Relaxed structures from a DFT study of Si on C's site at the triple Shockley stacking fault (5,3) on (0001) in SiC (P63mc); 4H polytype

They can include metastable forms, forms that only their symmetry keeps from distorting, and reference structures, such as a clean host or a free molecule. Many lattices were held, and may come from another functional. Learned potentials proposed many of the starting structures, and made any amorphous part.

A periodic cell with the fault and a point defect at one site (143 C and 145 Si atoms), relaxed in r2SCAN:
288
Lattice="9.2277 -5.3276 0 0 10.6552 0 -1.538 -0.8879 30.1988" pbc="T T T"
Si 4.615 -2.664 0.012
Si 7.691 -2.664 0.011
Si 0.001 -0.001 0.012
Si 3.077 0 0.012
Si 6.153 0 0.011
Si 1.539 2.663 0.012
Si 4.615 2.663 0.011
Si 7.691 2.663 0.012
Si 0.001 5.327 0.012
Si 3.077 5.327 0.011
Si 6.153 5.327 0.012
Si 1.539 7.991 0.011
C 4.615 -2.664 1.901
C 7.691 -2.664 1.901
C 0.001 0 1.901
C 3.077 0 1.901
C 6.153 0 1.901
C 1.539 2.664 1.901
C 4.615 2.664 1.901
C 7.691 2.664 1.901
C 0.001 5.327 1.901
C 3.077 5.328 1.901
C 6.153 5.327 1.901
C 1.539 7.991 1.901
Si 6.153 -3.552 2.523
Si 1.539 -0.888 2.523
Si 4.615 -0.888 2.523
Si 7.691 -0.888 2.523
Si 0.001 1.776 2.523
Si 3.077 1.776 2.523
Si 6.153 1.776 2.523
Si 1.539 4.44 2.523
Si 4.615 4.44 2.523
Si 7.691 4.439 2.523
Si 0.001 7.103 2.523
Si 3.077 7.103 2.523
C 6.152 -3.552 4.406
C 1.538 -0.888 4.406
C 4.615 -0.888 4.406
C 7.69 -0.888 4.407
C 0 1.775 4.406
C 3.076 1.776 4.407
C 6.153 1.775 4.406
C 1.539 4.44 4.406
C 4.614 4.44 4.406
C 7.69 4.439 4.407
C 0.001 7.103 4.406
C 3.076 7.103 4.407
Si 7.69 -4.44 5.037
Si 3.077 -1.776 5.035
Si 6.153 -1.777 5.037
Si 1.538 0.888 5.036
Si 4.615 0.888 5.036
Si 7.691 0.888 5.036
Si 0.001 3.551 5.035
Si 3.076 3.552 5.036
Si 6.152 3.551 5.035
Si 1.538 6.216 5.037
Si 4.615 6.216 5.036
Si 0 8.879 5.037
C 7.689 -4.441 6.926
C 3.076 -1.774 6.923
C 6.153 -1.777 6.926
C 1.538 0.887 6.925
C 4.614 0.887 6.925
C 7.691 0.887 6.926
C 0.002 3.551 6.923
C 3.076 3.552 6.925
C 6.151 3.551 6.923
C 1.538 6.216 6.926
C 4.614 6.216 6.926
C -0.001 8.878 6.926
Si 1.538 -0.889 7.548
Si 4.615 -0.889 7.547
Si 7.693 -0.89 7.547
Si 0 1.775 7.547
Si 3.076 1.776 7.548
Si 6.153 1.775 7.547
Si 1.538 4.44 7.547
Si 4.614 4.44 7.547
Si 7.687 4.438 7.547
Si 3.076 7.107 7.547
Si 6.152 -3.552 7.551
Si 0 7.103 7.551
C 6.152 -3.552 9.438
C 1.536 -0.888 9.431
C 4.616 -0.888 9.431
C 7.697 -0.892 9.43
C -0.001 1.774 9.431
C 3.076 1.776 9.432
C 6.153 1.774 9.431
C 1.539 4.442 9.431
C 4.613 4.441 9.431
C 7.684 4.436 9.43
C 0 7.103 9.438
C 3.076 7.111 9.43
Si -0.008 -0.005 10.049
Si 6.161 -0.005 10.049
Si 3.076 5.337 10.049
Si 4.615 -2.662 10.062
Si 7.692 -2.665 10.062
Si 3.076 -0.002 10.054
Si 1.537 2.665 10.054
Si 4.616 2.665 10.054
Si 7.688 2.662 10.062
Si 0.003 5.327 10.062
Si 6.15 5.327 10.063
Si 1.538 7.994 10.062
C -0.017 -0.01 11.926
C 3.077 -0.002 11.938
C 6.17 -0.01 11.926
C 1.537 2.665 11.938
C 4.616 2.665 11.938
C 3.077 5.348 11.926
C 4.616 -2.659 11.951
C 7.693 -2.667 11.951
C 7.688 2.661 11.951
C 0.005 5.327 11.951
C 6.148 5.327 11.951
C 1.538 7.996 11.951
Si 1.515 0.874 12.535
Si 4.639 0.874 12.535
Si 3.077 3.58 12.535
Si 7.687 -4.443 12.576
Si 3.077 -1.774 12.579
Si 6.158 -1.777 12.576
Si 7.694 0.884 12.576
Si 0.002 3.551 12.579
Si 6.151 3.551 12.579
Si 1.54 6.221 12.576
Si 4.613 6.221 12.576
Si -0.004 8.878 12.576
C 1.498 0.865 14.401
C 4.656 0.865 14.401
C 3.077 3.599 14.401
C 7.687 -4.443 14.467
C 3.077 -1.775 14.472
C 6.157 -1.777 14.466
C 7.694 0.885 14.466
C 0.001 3.552 14.472
C 6.152 3.552 14.472
C 1.54 6.22 14.466
C 4.614 6.221 14.467
C -0.004 8.878 14.466
Si 3.077 1.776 14.826
Si 6.153 -3.552 15.095
Si 1.536 -0.894 15.094
Si 4.618 -0.894 15.094
Si 7.69 -0.887 15.102
Si -0.006 1.777 15.094
Si 6.16 1.777 15.094
Si 1.535 4.446 15.094
Si 4.619 4.446 15.094
Si 7.692 4.44 15.102
Si 0.001 7.104 15.095
Si 3.077 7.103 15.102
C 6.152 -3.552 16.983
C 1.502 -0.951 16.991
C 4.651 -0.951 16.991
C 7.684 -0.884 16.995
C -0.073 1.776 16.991
Si 3.076 1.776 16.973
C 6.225 1.776 16.992
C 7.697 4.443 16.995
C 1.502 4.503 16.991
C 4.651 4.503 16.992
C 0.001 7.104 16.983
C 3.077 7.096 16.995
Si 4.629 -2.701 17.624
Si 7.651 -2.659 17.624
Si 0.001 0 17.635
Si 6.152 0 17.635
Si 7.73 2.669 17.624
Si 3.076 5.327 17.635
Si -0.024 5.359 17.624
Si 6.177 5.359 17.624
Si 1.523 7.954 17.624
Si 3.077 -0.24 17.71
Si 1.331 2.783 17.71
Si 4.822 2.783 17.71
C 4.616 -2.674 19.524
C 7.68 -2.661 19.525
C 0.007 0.003 19.532
C 6.146 0.003 19.532
C 7.7 2.666 19.524
C -0.007 5.334 19.524
C 3.076 5.32 19.532
C 6.16 5.334 19.524
C 1.536 7.981 19.525
C 3.076 -0.046 19.581
C 1.498 2.686 19.582
C 4.654 2.686 19.581
Si 3.076 1.775 20.132
Si 6.152 -3.552 20.157
Si 1.529 -0.905 20.176
Si 4.623 -0.905 20.176
Si 7.687 -0.886 20.152
Si -0.019 1.776 20.176
Si 6.171 1.776 20.176
Si 7.694 4.441 20.153
Si 1.528 4.455 20.176
Si 4.624 4.455 20.176
Si 0 7.103 20.157
Si 3.076 7.099 20.152
C 6.152 -3.553 22.044
C 7.691 -0.89 22.041
C 3.076 1.775 22.03
C 7.688 4.438 22.041
C 0 7.103 22.044
C 3.076 7.104 22.041
C 1.531 -0.895 22.055
C 4.621 -0.895 22.055
C -0.009 1.771 22.055
C 6.16 1.772 22.055
C 1.537 4.448 22.055
C 4.615 4.448 22.055
Si 7.685 -4.444 22.675
Si 3.076 -1.778 22.672
Si 6.157 -1.779 22.675
Si 1.537 0.887 22.666
Si 4.614 0.887 22.666
Si 7.694 0.884 22.675
Si -0.001 3.551 22.672
Si 3.076 3.552 22.666
Si 6.153 3.551 22.672
Si 1.538 6.22 22.675
Si 4.613 6.22 22.675
Si -0.005 8.876 22.675
C 7.688 -4.442 24.558
C 3.076 -1.777 24.556
C 6.154 -1.778 24.558
C 1.538 0.887 24.552
C 4.613 0.887 24.552
C 7.692 0.885 24.558
C 0 3.551 24.556
C 3.076 3.55 24.552
C 6.152 3.551 24.556
C 1.538 6.217 24.558
C 4.614 6.217 24.558
C -0.002 8.877 24.558
Si 4.614 -2.664 25.187
Si 7.691 -2.666 25.187
Si 0 -0.001 25.184
Si 3.076 -0.001 25.183
Si 6.152 -0.001 25.184
Si 1.538 2.663 25.183
Si 4.614 2.663 25.183
Si 7.689 2.662 25.187
Si 0.001 5.326 25.187
Si 3.076 5.327 25.184
Si 6.151 5.326 25.187
Si 1.538 7.992 25.187
C 4.614 -2.664 27.076
C 7.691 -2.665 27.076
C 0.001 -0.001 27.074
C 3.076 -0.001 27.073
C 6.152 -0.001 27.074
C 1.539 2.663 27.074
C 4.614 2.663 27.073
C 7.69 2.663 27.076
C 0.001 5.327 27.076
C 3.076 5.327 27.074
C 6.152 5.327 27.076
C 1.539 7.991 27.076
Si 7.69 -4.441 27.697
Si 3.077 -1.776 27.698
Si 6.153 -1.776 27.697
Si 1.539 0.887 27.697
Si 4.614 0.887 27.696
Si 7.69 0.887 27.697
Si 0.001 3.551 27.697
Si 3.077 3.551 27.696
Si 6.152 3.551 27.698
Si 1.539 6.215 27.697
Si 4.614 6.215 27.698
Si 0 8.879 27.697
C 7.691 -4.44 29.581
C 3.077 -1.776 29.581
C 6.153 -1.776 29.581
C 1.539 0.887 29.58
C 4.615 0.888 29.58
C 7.691 0.887 29.581
C 0.001 3.551 29.581
C 3.077 3.551 29.58
C 6.152 3.551 29.581
C 1.539 6.215 29.581
C 4.614 6.215 29.581
C 0.001 8.879 29.581

A periodic cell with the fault and a point defect at one site (143 C and 145 Si atoms), relaxed in r2SCAN:
288
Lattice="9.2277 -5.3276 0 0 10.6552 0 -1.538 -0.8879 30.1988" pbc="T T T"
Si 4.614 -2.664 0.006
Si 7.69 -2.664 0.007
Si 0.001 0 0.007
Si 3.077 0 0.007
Si 6.152 0 0.006
Si 1.539 2.664 0.007
Si 4.614 2.663 0.007
Si 7.69 2.664 0.006
Si 0.001 5.327 0.006
Si 3.076 5.327 0.006
Si 6.152 5.327 0.006
Si 1.539 7.991 0.007
C 4.615 -2.664 1.896
C 7.69 -2.664 1.896
C 0 0 1.896
C 3.077 0 1.896
C 6.153 0 1.896
C 1.539 2.664 1.896
C 4.615 2.664 1.896
C 7.69 2.663 1.896
C 0.001 5.327 1.896
C 3.076 5.328 1.896
C 6.152 5.327 1.896
C 1.539 7.991 1.896
Si 6.152 -3.552 2.518
Si 1.539 -0.888 2.518
Si 4.615 -0.888 2.518
Si 7.691 -0.888 2.518
Si 0.001 1.776 2.518
Si 3.077 1.776 2.518
Si 6.153 1.775 2.518
Si 1.539 4.44 2.518
Si 4.614 4.44 2.518
Si 7.69 4.439 2.518
Si 0 7.103 2.518
Si 3.077 7.103 2.518
C 6.151 -3.553 4.401
C 1.538 -0.889 4.402
C 4.615 -0.889 4.402
C 7.69 -0.888 4.401
C 0 1.775 4.402
C 3.076 1.775 4.402
C 6.152 1.774 4.401
C 1.538 4.44 4.402
C 4.613 4.44 4.401
C 7.688 4.438 4.402
C -0.001 7.103 4.401
C 3.077 7.103 4.401
Si 7.689 -4.441 5.03
Si 3.076 -1.777 5.03
Si 6.154 -1.778 5.03
Si 1.538 0.887 5.031
Si 4.615 0.887 5.03
Si 7.69 0.887 5.033
Si 6.149 3.549 5.03
Si 0 3.552 5.031
Si 3.076 3.552 5.03
Si 1.538 6.218 5.03
Si 4.614 6.215 5.033
Si -0.001 8.878 5.03
C 7.688 -4.443 6.919
C 3.078 -1.777 6.919
C 6.157 -1.78 6.918
C 1.537 0.887 6.92
C 4.615 0.885 6.919
C 7.689 0.887 6.925
C 6.145 3.547 6.918
C 0 3.553 6.92
C 3.074 3.553 6.919
C 1.537 6.222 6.918
C 4.613 6.214 6.925
C -0.003 8.878 6.919
Si 6.153 -3.554 7.548
Si 1.537 -0.891 7.54
Si 4.622 -0.894 7.535
Si 7.691 -0.89 7.548
Si -0.002 1.776 7.54
Si 3.077 1.776 7.54
Si 6.15 1.773 7.548
Si 1.537 4.448 7.535
Si 4.611 4.438 7.548
Si 7.681 4.434 7.535
Si -0.001 7.105 7.548
Si 3.076 7.105 7.548
C 6.154 -3.556 9.436
C 1.538 -0.89 9.424
C 4.631 -0.899 9.412
C 7.693 -0.889 9.436
C -0.002 1.776 9.424
C 3.077 1.776 9.424
C 6.149 1.772 9.436
C 4.61 4.438 9.436
C 7.672 4.429 9.412
C 1.538 4.459 9.412
C -0.002 7.106 9.436
C 3.077 7.106 9.436
Si -0.024 -0.014 10.022
Si 3.099 -0.014 10.022
Si 1.538 2.69 10.022
Si 4.618 -2.666 10.061
Si 7.691 -2.666 10.063
Si 6.155 -0.004 10.061
Si 4.612 2.662 10.063
Si 7.685 2.662 10.061
Si 0.001 5.332 10.061
Si 3.075 5.332 10.061
Si 6.148 5.323 10.061
Si 1.538 7.993 10.063
C -0.04 -0.023 11.889
C 3.116 -0.023 11.888
C 1.538 2.709 11.888
C 4.619 -2.666 11.952
C 7.69 -2.665 11.956
C 6.156 -0.004 11.952
C 4.613 2.663 11.955
C 7.685 2.661 11.952
C 0.001 5.332 11.952
C 3.075 5.332 11.952
C 6.148 5.324 11.952
C 1.538 7.992 11.956
Si 1.538 0.887 12.321
Si 7.683 -4.439 12.58
Si 3.079 -1.783 12.579
Si 6.152 -1.776 12.586
Si 4.621 0.888 12.579
Si 7.69 0.887 12.583
Si -0.004 3.557 12.579
Si 3.081 3.557 12.579
Si 6.152 3.551 12.586
Si 1.538 6.215 12.586
Si 4.614 6.215 12.583
Si -0.003 8.872 12.579
C 7.617 -4.439 14.477
C 3.112 -1.841 14.477
C 6.146 -1.773 14.478
Si 1.539 0.888 14.47
C 4.688 0.889 14.477
C 7.69 0.888 14.474
C -0.037 3.614 14.477
C 3.114 3.614 14.477
C 6.158 3.555 14.478
C 1.539 6.208 14.478
C 4.614 6.215 14.474
C -0.036 8.815 14.477
Si 6.114 -3.544 15.108
Si 4.615 -0.889 15.111
Si 7.664 -0.859 15.108
Si 6.191 1.784 15.107
Si 1.538 4.44 15.111
Si 7.69 4.439 15.111
Si 4.641 4.469 15.107
Si -0.012 7.066 15.108
Si 3.089 7.066 15.108
Si 1.538 -1.129 15.195
Si -0.208 1.896 15.195
Si 3.285 1.896 15.195
C 6.144 -3.545 17.003
C 4.612 -0.886 17
C 7.681 -0.884 17.003
C 6.161 1.783 17.003
C 1.539 4.436 17
C 4.625 4.443 17.003
C 7.694 4.441 17
C 0.003 7.093 17.003
C 3.075 7.093 17.003
C 1.539 -0.933 17.063
C -0.038 1.798 17.063
C 3.116 1.798 17.063
Si 4.607 -2.665 17.636
Si -0.003 -0.002 17.64
Si 3.08 -0.002 17.64
Si 6.15 0.007 17.636
Si 1.539 2.668 17.64
Si 7.699 2.663 17.636
Si -0.004 5.321 17.636
Si 3.082 5.321 17.636
Si 6.156 5.335 17.636
Si 7.664 -2.648 17.671
Si 4.642 2.679 17.672
Si 1.539 7.96 17.671
C 4.61 -2.664 19.53
C 0.001 0 19.532
C 3.077 0 19.532
C 6.15 0.004 19.53
C 1.539 2.664 19.532
C 7.696 2.664 19.53
C -0.002 5.323 19.53
C 3.079 5.323 19.53
C 6.156 5.332 19.53
C 7.676 -2.655 19.552
C 4.63 2.672 19.552
C 1.539 7.974 19.552
Si 6.146 -3.55 20.162
Si 1.539 -0.892 20.154
Si 4.613 -0.887 20.154
Si 7.686 -0.883 20.162
Si -0.002 1.778 20.154
Si 3.08 1.778 20.154
Si 6.16 1.778 20.162
Si 1.539 4.438 20.154
Si 4.62 4.444 20.162
Si 7.692 4.441 20.154
Si -0.001 7.096 20.162
Si 3.078 7.096 20.162
C 6.149 -3.553 22.045
C 1.538 -0.889 22.04
C 4.614 -0.888 22.04
C 7.689 -0.885 22.045
C 0 1.776 22.04
C 3.077 1.776 22.04
C 6.156 1.775 22.045
C 1.538 4.439 22.04
C 4.615 4.442 22.045
C 7.69 4.439 22.04
C -0.002 7.101 22.045
C 3.079 7.101 22.045
Si 7.69 -4.44 22.665
Si 3.077 -1.777 22.665
Si 6.151 -1.776 22.667
Si 1.538 0.888 22.664
Si 4.615 0.888 22.665
Si 7.69 0.888 22.673
Si 0 3.552 22.665
Si 3.077 3.552 22.665
Si 6.153 3.552 22.667
Si 1.538 6.214 22.667
Si 4.614 6.215 22.673
Si 0 8.878 22.665
C 7.69 -4.44 24.55
C 3.076 -1.776 24.55
C 1.538 0.888 24.549
C 4.614 0.888 24.55
C 0 3.551 24.55
C 3.076 3.552 24.55
C 0 8.879 24.55
C 6.152 -1.776 24.551
C 7.69 0.888 24.554
C 6.153 3.552 24.551
C 1.538 6.215 24.551
C 4.614 6.215 24.554
Si 4.614 -2.664 25.181
Si 7.69 -2.664 25.179
Si 0.001 0 25.179
Si 3.076 0 25.179
Si 6.152 0 25.181
Si 1.539 2.663 25.179
Si 4.615 2.664 25.179
Si 7.691 2.664 25.181
Si 0.001 5.327 25.181
Si 3.076 5.327 25.181
Si 6.153 5.328 25.181
Si 1.539 7.991 25.179
C 4.614 -2.664 27.07
C 7.69 -2.664 27.069
C 0.001 0 27.069
C 3.076 0 27.069
C 6.152 0 27.07
C 1.539 2.663 27.069
C 4.615 2.664 27.069
C 7.691 2.664 27.07
C 0.001 5.327 27.07
C 3.076 5.327 27.07
C 6.153 5.327 27.07
C 1.539 7.991 27.069
Si 7.691 -4.44 27.692
Si 3.076 -1.776 27.692
Si 6.152 -1.776 27.692
Si 1.539 0.888 27.692
Si 4.614 0.888 27.692
Si 7.69 0.888 27.692
Si 0.001 3.551 27.692
Si 3.076 3.551 27.692
Si 6.153 3.552 27.692
Si 1.538 6.215 27.692
Si 4.614 6.215 27.692
Si 0.001 8.879 27.692
C 7.691 -4.44 29.576
C 3.076 -1.776 29.575
C 6.153 -1.776 29.576
C 1.539 0.888 29.576
C 4.614 0.888 29.575
C 7.69 0.888 29.576
C 0.001 3.551 29.576
C 3.076 3.551 29.575
C 6.152 3.551 29.576
C 1.539 6.215 29.576
C 4.615 6.215 29.576
C 0.001 8.879 29.576

A periodic cell with the fault and a point defect at one site (143 C and 145 Si atoms), relaxed in r2SCAN:
288
Lattice="9.2277 -5.3276 0 0 10.6552 0 -1.538 -0.8879 30.1988" pbc="T T T"
Si 4.615 -2.665 0.017
Si 7.69 -2.665 0.016
Si 0 -0.001 0.016
Si 3.076 -0.001 0.016
Si 6.153 -0.001 0.017
Si 1.538 2.663 0.016
Si 4.614 2.663 0.017
Si 7.69 2.663 0.017
Si 0 5.327 0.017
Si 3.076 5.327 0.017
Si 6.152 5.326 0.018
Si 1.538 7.991 0.016
C 4.615 -2.664 1.907
C 7.691 -2.664 1.906
C 0.001 -0.001 1.906
C 3.077 -0.001 1.906
C 6.153 -0.001 1.906
C 1.539 2.663 1.906
C 4.615 2.663 1.906
C 7.691 2.663 1.907
C 0.001 5.327 1.907
C 3.077 5.327 1.907
C 6.153 5.327 1.907
C 1.539 7.991 1.906
Si 6.153 -3.552 2.529
Si 1.539 -0.889 2.528
Si 4.615 -0.888 2.529
Si 7.691 -0.889 2.529
Si 0.001 1.775 2.528
Si 3.077 1.775 2.528
Si 6.153 1.775 2.529
Si 1.539 4.439 2.529
Si 4.615 4.439 2.529
Si 7.691 4.439 2.529
Si 0.001 7.103 2.529
Si 3.077 7.103 2.529
C 6.153 -3.552 4.412
C 1.539 -0.889 4.412
C 4.615 -0.889 4.412
C 7.691 -0.889 4.412
C 0.001 1.775 4.412
C 3.077 1.775 4.412
C 6.153 1.775 4.412
C 1.539 4.439 4.412
C 4.615 4.439 4.412
C 7.691 4.439 4.412
C 0.001 7.103 4.412
C 3.077 7.103 4.412
Si 7.691 -4.441 5.041
Si 3.077 -1.777 5.041
Si 6.152 -1.777 5.041
Si 1.539 0.887 5.041
Si 4.615 0.887 5.041
Si 7.69 0.887 5.041
Si 0.001 3.551 5.041
Si 3.076 3.551 5.041
Si 6.153 3.551 5.042
Si 1.539 6.215 5.041
Si 4.615 6.215 5.042
Si 0.001 8.879 5.041
C 7.69 -4.441 6.93
C 3.077 -1.777 6.931
C 6.153 -1.777 6.93
C 1.538 0.887 6.93
C 4.614 0.887 6.93
C 7.69 0.887 6.93
C 0 3.551 6.931
C 3.076 3.55 6.93
C 6.152 3.55 6.931
C 1.539 6.215 6.93
C 4.615 6.214 6.931
C 0.001 8.879 6.93
Si 6.153 -3.553 7.552
Si 1.539 -0.889 7.553
Si 4.615 -0.889 7.554
Si 7.69 -0.888 7.554
Si 0 1.775 7.553
Si 3.076 1.774 7.552
Si 6.152 1.774 7.554
Si 1.538 4.439 7.554
Si 4.614 4.438 7.554
Si 7.69 4.439 7.553
Si 0.001 7.103 7.552
Si 3.077 7.102 7.554
C 6.154 -3.554 9.435
C 1.539 -0.889 9.436
C 4.616 -0.89 9.438
C 7.691 -0.887 9.438
C 0.001 1.775 9.436
C 3.075 1.774 9.435
C 6.151 1.775 9.438
C 1.538 4.44 9.438
C 4.613 4.438 9.438
C 7.69 4.439 9.436
C 0.001 7.105 9.435
C 3.078 7.102 9.438
Si 4.618 -2.666 10.061
Si 7.691 -2.663 10.061
Si 0.001 -0.001 10.061
Si 3.078 -0.001 10.061
Si 6.153 -0.001 10.065
Si 1.539 2.664 10.061
Si 4.611 2.661 10.061
Si 7.69 2.663 10.061
Si 0.001 5.331 10.061
Si 3.077 5.327 10.065
Si 6.152 5.326 10.061
Si 1.54 7.99 10.061
C 4.622 -2.668 11.944
C 7.692 -2.662 11.945
C 0.001 0 11.945
C 3.078 -0.002 11.945
C 1.538 2.666 11.945
C 4.608 2.66 11.944
C 7.689 2.664 11.945
C 0.001 5.335 11.944
C 6.152 5.325 11.945
C 1.542 7.991 11.945
C 6.153 0 11.953
C 3.077 5.327 11.953
Si 7.69 -4.439 12.566
Si 3.086 -1.781 12.563
Si 6.156 -1.777 12.576
Si 1.541 0.889 12.566
Si 4.613 0.886 12.576
Si 7.691 0.891 12.576
Si 6.144 3.546 12.563
Si 0.001 3.562 12.563
Si 3.074 3.55 12.576
Si 1.54 6.218 12.576
Si 4.618 6.213 12.577
Si 0.002 8.877 12.566
C 7.69 -4.439 14.45
C 3.095 -1.786 14.44
C 1.541 0.889 14.45
C 6.136 3.542 14.44
C 0.001 3.572 14.44
C 0.002 8.878 14.45
C 6.158 -1.778 14.466
C 4.611 0.884 14.466
C 7.69 0.893 14.466
C 3.073 3.55 14.466
C 1.541 6.221 14.466
C 4.62 6.212 14.466
Si 1.562 -0.901 15.047
Si 0.002 1.802 15.047
Si 7.668 4.426 15.047
Si 6.158 -3.554 15.093
Si 4.619 -0.893 15.088
Si 7.693 -0.882 15.089
Si 3.073 1.773 15.093
Si 6.147 1.774 15.089
Si 1.538 4.445 15.088
Si 4.611 4.435 15.089
Si 0.001 7.108 15.093
Si 3.084 7.102 15.089
C 1.577 -0.91 16.911
C 0.001 1.819 16.911
C 7.653 4.417 16.911
C 6.16 -3.556 16.989
C 4.621 -0.894 16.978
C 7.693 -0.881 16.978
C 3.07 1.772 16.988
C 6.145 1.773 16.978
C 1.537 4.447 16.978
C 4.609 4.434 16.978
C 0.001 7.111 16.989
C 3.085 7.101 16.978
Si 0.001 0 17.353
Si 4.621 -2.668 17.617
Si 7.696 -2.654 17.61
Si 3.083 -0.01 17.61
Si 6.153 0 17.613
Si 1.533 2.673 17.61
Si 4.609 2.66 17.617
Si 7.68 2.663 17.61
Si 0.001 5.334 17.617
Si 3.077 5.327 17.613
Si 6.147 5.318 17.61
Si 1.55 7.991 17.61
C 4.624 -2.67 19.515
C 7.66 -2.598 19.513
Si 0 -0.001 19.517
C 3.149 -0.009 19.513
C 6.152 -0.001 19.51
C 7.646 2.604 19.513
C 1.568 2.73 19.513
C 4.604 2.657 19.515
C 0 5.338 19.515
C 3.076 5.327 19.51
C 6.079 5.319 19.513
C 1.581 7.931 19.513
Si 6.158 -3.556 20.141
Si 4.654 -0.9 20.143
Si 7.68 -0.849 20.143
Si 6.122 1.746 20.143
Si 3.07 1.772 20.141
Si 4.574 4.427 20.143
Si 1.548 4.479 20.143
Si 0 7.109 20.141
Si 3.106 7.074 20.143
Si 1.747 -1.01 20.238
Si 0 2.017 20.238
Si 7.48 4.318 20.238
C 6.155 -3.556 22.032
C 4.622 -0.896 22.039
C 7.691 -0.878 22.039
C 3.071 1.772 22.032
C 6.14 1.77 22.039
C 1.536 4.45 22.039
C 4.604 4.431 22.039
C -0.001 7.107 22.032
C 3.086 7.098 22.039
C 1.577 -0.912 22.104
C -0.001 1.82 22.104
C 7.65 4.415 22.104
Si 7.685 -4.439 22.674
Si 3.103 -1.793 22.704
Si 6.159 -1.778 22.665
Si 1.541 0.889 22.674
Si 4.608 0.88 22.666
Si 7.686 0.894 22.665
Si 3.067 3.55 22.666
Si 6.123 3.534 22.704
Si -0.001 3.583 22.704
Si 1.541 6.222 22.666
Si 4.618 6.207 22.665
Si -0.001 8.873 22.674
C 7.688 -4.44 24.56
C 3.09 -1.786 24.578
C 6.155 -1.779 24.554
C 1.538 0.887 24.56
C 4.61 0.884 24.554
C 7.688 0.891 24.554
C 3.071 3.549 24.554
C 6.136 3.542 24.578
C -0.001 3.568 24.578
C 1.538 6.219 24.554
C 4.617 6.211 24.554
C -0.001 8.877 24.56
Si 4.623 -2.671 25.196
Si 7.691 -2.662 25.191
Si -0.001 -0.001 25.187
Si 3.077 -0.004 25.191
Si 6.151 -0.001 25.184
Si 1.536 2.665 25.191
Si 4.604 2.657 25.196
Si 7.686 2.663 25.191
Si -0.001 5.338 25.196
Si 3.075 5.326 25.184
Si 6.15 5.323 25.191
Si 1.54 7.991 25.191
C 4.618 -2.668 27.083
C 7.69 -2.664 27.08
C 0 -0.001 27.078
C 3.076 -0.002 27.08
C 6.152 -0.001 27.076
C 1.537 2.663 27.08
C 4.609 2.66 27.083
C 7.689 2.663 27.08
C 0 5.332 27.083
C 3.076 5.326 27.076
C 6.151 5.326 27.08
C 1.539 7.991 27.08
Si 7.69 -4.441 27.702
Si 3.078 -1.778 27.702
Si 6.153 -1.777 27.703
Si 1.538 0.887 27.702
Si 4.613 0.885 27.703
Si 7.689 0.889 27.703
Si 6.15 3.549 27.702
Si 0 3.553 27.702
Si 3.074 3.551 27.703
Si 1.539 6.216 27.703
Si 4.615 6.213 27.703
Si 0 8.879 27.702
C 7.69 -4.44 29.585
C 3.077 -1.777 29.586
C 6.153 -1.776 29.586
C 1.538 0.887 29.585
C 4.614 0.886 29.586
C 7.689 0.888 29.586
C 0 3.552 29.586
C 3.075 3.551 29.586
C 6.151 3.55 29.586
C 1.539 6.215 29.586
C 4.614 6.214 29.586
C 0 8.879 29.585
